Relaxed surfaces of Pb4PtIr3O14 (R-3m)

Miller indices refer to the conventional cell with roughly a = 7.3 Å, c = 17.7 Å. A slab's termination, or an adsorbate's site, needn't be the most stable one. Unless it was free, the lattice is the bulk crystal's, which may come from another functional.

A (10-11) slab (6 Ir, 28 O, 8 Pb and 2 Pt atoms), relaxed in PBEsol with the first 18 atoms held:
44
Lattice="7.2566 0 0 -3.6116 6.2941 0 0 0 24.8186" pbc="T T F"
Pb 1.823 1.046 10.655
Ir 5.451 1.046 10.655
Pb 0.017 4.193 10.655
Pb 3.645 4.193 10.655
O -1.809 5.25 11.403
O 3.975 1.9 11.647
O -0.327 1.903 11.672
O 1.832 5.63 11.672
O 1.809 1.419 13.146
O 3.315 4.019 13.146
O 0.36 3.994 13.152
Ir 0.017 2.092 13.623
Pt 3.645 2.092 13.623
Pb -1.789 5.239 13.623
Ir 1.839 5.239 13.623
O 3.975 0.164 14.099
O 6.93 0.189 14.093
O 5.481 2.765 14.099
O -0.329 1.863 7.196
O 1.865 5.652 7.196
O 4.152 1.798 7.266
Pb 1.916 3.093 7.467
Pt -3.565 6.267 7.665
Ir -1.715 3.03 7.791
Ir 0.163 6.274 7.791
O 1.916 0.618 8.1
O 4.062 4.324 8.1
O -0.275 4.362 8.167
O 3.943 0.174 9.701
O 6.925 0.192 9.748
O 5.457 2.787 9.701
O 1.86 3.125 9.698
O 0.368 2.283 15.539
O 1.848 4.838 15.539
O 3.347 2.264 15.574
O -1.769 5.227 15.858
Pb 7.237 0.011 16.623
Ir 1.847 3.133 16.579
Pb 3.679 0.006 16.655
Pb 5.471 3.1 16.655
O 5.451 1.046 17.497
O 1.846 1.443 17.5
O 0.418 3.96 17.537
O 3.312 3.975 17.5

A (20-25) slab (15 Ir, 70 O, 20 Pb and 5 Pt atoms), relaxed in PBEsol with the first 44 atoms held:
110
Lattice="7.2734 0 0 -3.6367 15.8212 0 0 0 27.0153" pbc="T T F"
O 1.503 0.302 11.341
O 5.771 0.302 11.341
Pt 0 1.641 11.368
Pb 3.637 1.641 11.368
O 1.503 2.98 11.396
O 5.771 2.98 11.396
Pb -1.818 9.552 11.368
Pb 1.818 9.552 11.368
O 3.637 7.85 11.75
O 0 8.316 11.676
O -1.483 13.632 11.922
O 1.483 13.632 11.922
O 0 5.336 12.357
Ir 1.818 4.551 12.547
Ir 5.455 4.551 12.547
Ir 0 12.462 12.547
Pb 3.637 12.462 12.547
O 3.637 3.767 12.737
O -1.483 11.292 13.171
O 1.483 11.292 13.171
O 0 1.253 13.343
O 3.637 0.787 13.418
O 2.134 6.123 13.697
O 5.139 6.123 13.697
Pb 0 7.462 13.725
Pt 3.637 7.462 13.725
Pb -1.818 15.373 13.725
Pb 1.818 15.373 13.725
O 2.134 8.801 13.753
O 5.139 8.801 13.753
O 3.637 14.137 14.032
O 0 13.671 14.106
O 1.483 3.632 14.279
O 5.79 3.632 14.279
O 3.637 11.157 14.713
Ir 0 2.462 14.903
Pb 3.637 2.462 14.903
Ir -1.818 10.372 14.903
Ir 1.818 10.372 14.903
O 0 9.587 15.093
O 1.483 1.292 15.527
O 5.79 1.292 15.527
O 3.637 7.074 15.7
O 0 6.608 15.774
O 1.411 2.061 7.365
O 5.862 2.061 7.365
Pb 3.637 0.635 7.816
Ir 0 1.022 8.058
O 0 5.02 8.533
O -2.263 15.561 8.555
O 2.263 15.561 8.555
O 3.637 5.423 8.675
Pb 1.852 3.833 8.931
Pb 5.421 3.833 8.931
Pb 3.637 11.682 8.911
O -1.418 13.039 9.071
O 1.418 13.039 9.071
O 3.637 2.361 9.227
O -1.473 10.424 9.232
O 1.473 10.424 9.232
Pt 0 11.705 9.279
O 0 2.214 9.491
O 2.179 7.724 9.687
O 5.095 7.724 9.687
O 0 15.344 9.988
Pb 0 6.634 10.064
Ir 3.637 6.615 10.204
Ir -1.829 14.561 10.197
Ir 1.829 14.561 10.197
O 3.637 13.777 10.384
O 2.167 5.423 10.837
O 5.106 5.423 10.837
O 3.637 10.816 10.995
O 0 11.18 11.15
Pb 1.801 5.228 16.047
Pb 5.473 5.228 16.047
O -1.513 11.959 16.043
O 1.513 11.959 16.043
Pt 0 13.276 16.083
O -1.511 14.628 16.077
O 1.511 14.628 16.077
Pb 3.637 13.339 16.204
O 0 3.631 16.419
O -2.12 9.477 16.612
O 2.12 9.477 16.612
O 3.637 3.898 16.714
O 3.637 1.071 17.145
Ir 1.764 0.393 17.215
Ir 5.509 0.393 17.215
Ir 3.637 8.455 17.322
Pb 0 8.38 17.36
O 3.637 15.444 17.375
O 0 12.855 18.006
O 2.195 7.47 18.143
O 5.079 7.47 18.143
Pb -1.791 11.266 18.323
Pb 1.791 11.266 18.323
O 3.637 12.549 18.286
O 1.481 1.605 18.633
O 5.793 1.605 18.633
O 0 6.332 18.748
O 3.637 9.741 18.717
Pb 3.637 2.892 18.779
Ir 1.814 5.805 18.918
Ir 5.459 5.805 18.918
O 0 10.064 18.894
Pt 0 2.817 19.078
O 3.637 5.339 19.163
O 1.434 4.058 19.461
O 5.839 4.058 19.461

A (0001) slab (6 Ir, 28 O, 8 Pb and 2 Pt atoms), relaxed in PBEsol with the first 18 atoms held:
44
Lattice="7.2734 0 0 -3.6367 6.2989 0 0 0 24.7785" pbc="T T F"
O -1.483 3.343 10.728
O 1.483 3.343 10.728
O 0 5.912 10.728
Ir 0 2.1 11.189
Pb 3.637 2.1 11.189
Ir -1.818 5.249 11.189
Ir 1.818 5.249 11.189
O 1.483 0.856 11.65
O 5.79 0.856 11.65
O 3.637 4.586 11.65
O 0 2.464 13.128
O -1.503 5.067 13.128
O 1.503 5.067 13.128
O 3.637 2.1 13.428
Pb 1.818 1.05 14.148
Pb 5.455 1.05 14.148
Pt 0 4.199 14.148
Pb 3.637 4.199 14.148
O 1.535 0.886 7.365
O 5.738 0.886 7.365
O 0 4.199 7.361
O 3.637 4.526 7.365
Pb -1.797 3.162 8.179
Pb 1.797 3.162 8.179
Pb 0 6.274 8.179
Pt 0 0 8.292
O 3.637 2.1 8.914
O 0 1.762 9.278
O -2.111 5.418 9.278
O 2.111 5.418 9.278
O 0 0 15.098
O -1.531 3.316 15.122
O 1.531 3.316 15.122
O 0 5.967 15.122
O 2.162 1.248 16.665
O 5.111 1.248 16.665
O 3.637 3.802 16.665
Ir -1.762 3.182 17.012
Ir 1.762 3.182 17.012
Ir 0 6.234 17.012
Pb 0 0 17.322
O 0 2.581 17.537
O -1.402 5.009 17.537
O 1.402 5.009 17.537

A (10-17) slab (15 Ir, 70 O, 20 Pb and 5 Pt atoms), relaxed in PBEsol with the first 44 atoms held:
110
Lattice="7.2734 0 0 -3.6367 15.8443 0 0 0 26.9863" pbc="T T F"
O 0 10.796 11.196
O 3.637 11.246 11.337
O 1.503 5.446 11.473
O 5.771 5.446 11.473
O 0 13.767 11.916
Pt 0 6.632 12.096
Pb 3.637 6.632 12.096
Ir -1.818 14.554 12.096
Ir 1.818 14.554 12.096
O 3.637 15.341 12.276
O -1.503 7.817 12.718
O 1.503 7.817 12.718
O 3.637 2.017 12.854
O 0 2.467 12.996
O -2.153 12.958 13.235
O 2.153 12.958 13.235
Pb 1.818 3.71 13.272
Pb 5.455 3.71 13.272
O -2.153 10.307 13.309
O 2.153 10.307 13.309
Pb 0 11.632 13.272
Ir 3.637 11.632 13.272
O 3.637 4.953 13.548
O 0 5.403 13.69
O -1.503 15.447 13.826
O 1.503 15.447 13.826
O 3.637 7.924 14.268
Pb 0 0.789 14.448
Pt 3.637 0.789 14.448
Ir -1.818 8.711 14.448
Ir 1.818 8.711 14.448
O 0 9.498 14.628
O 2.134 1.974 15.071
O 5.139 1.974 15.071
O 3.637 12.018 15.207
O 0 12.468 15.348
Ir 0 5.789 15.625
Pb 3.637 5.789 15.625
O -1.483 7.115 15.588
O 1.483 7.115 15.588
Pb -1.818 13.711 15.625
Pb 1.818 13.711 15.625
O 1.483 4.464 15.661
O 5.79 4.464 15.661
O -1.407 8.28 7.829
O 1.407 8.28 7.829
O 3.637 9.606 7.856
Ir -1.821 10.084 8.097
Ir 1.821 10.084 8.097
O 0 14.265 8.116
O 0 10.606 8.241
Pb 3.637 7.083 8.295
O 3.637 14.049 8.278
Ir 0 7.145 8.416
O 0 0.935 8.644
O 1.459 5.878 8.561
O 5.814 5.878 8.561
O -2.136 11.815 8.744
O 2.136 11.815 8.744
Pb -1.807 15.477 8.675
Pb 1.807 15.477 8.675
O 3.637 1.28 9.044
O 0 3.759 9.644
Pb 0 12.601 9.626
Pt 3.637 12.69 9.681
Ir 1.77 4.51 9.833
Ir 5.503 4.51 9.833
O 3.637 5.202 9.891
O 3.637 8.065 10.308
O 0 7.743 10.361
O -2.094 13.704 10.384
O 2.094 13.704 10.384
Pb 0 1.644 10.797
Ir 3.637 1.596 10.926
O 2.143 2.911 10.92
O 5.13 2.911 10.92
O 2.143 0.305 10.97
O 5.13 0.305 10.97
Pb -1.866 9.508 10.966
Pb 1.866 9.508 10.966
O 0 15.339 15.905
O 3.637 15.026 16.047
O -2.108 9.56 16.16
O 2.108 9.56 16.16
O 0 2.095 16.651
Ir 1.821 2.899 16.801
Ir 5.452 2.899 16.801
Pt 3.637 10.722 16.751
Pb 0 10.791 16.879
O 3.637 3.686 16.993
O -2.1 11.859 17.274
O 2.1 11.859 17.274
O 0 6.367 17.435
Ir 0 15.807 17.716
O 3.637 6.588 17.757
O -1.421 14.585 17.821
O 1.421 14.585 17.821
O 2.266 1.322 17.873
O 5.007 1.322 17.873
Pb 1.835 7.934 18.025
Pb 5.438 7.934 18.025
Pb 0 0.097 18.1
O 3.637 9.443 18.284
O 0 9.173 18.378
O 1.426 3.839 18.469
O 5.848 3.839 18.469
Pt 0 5.122 18.898
Pb 3.637 4.883 19.235
O 1.478 6.269 19.543
O 5.795 6.269 19.543
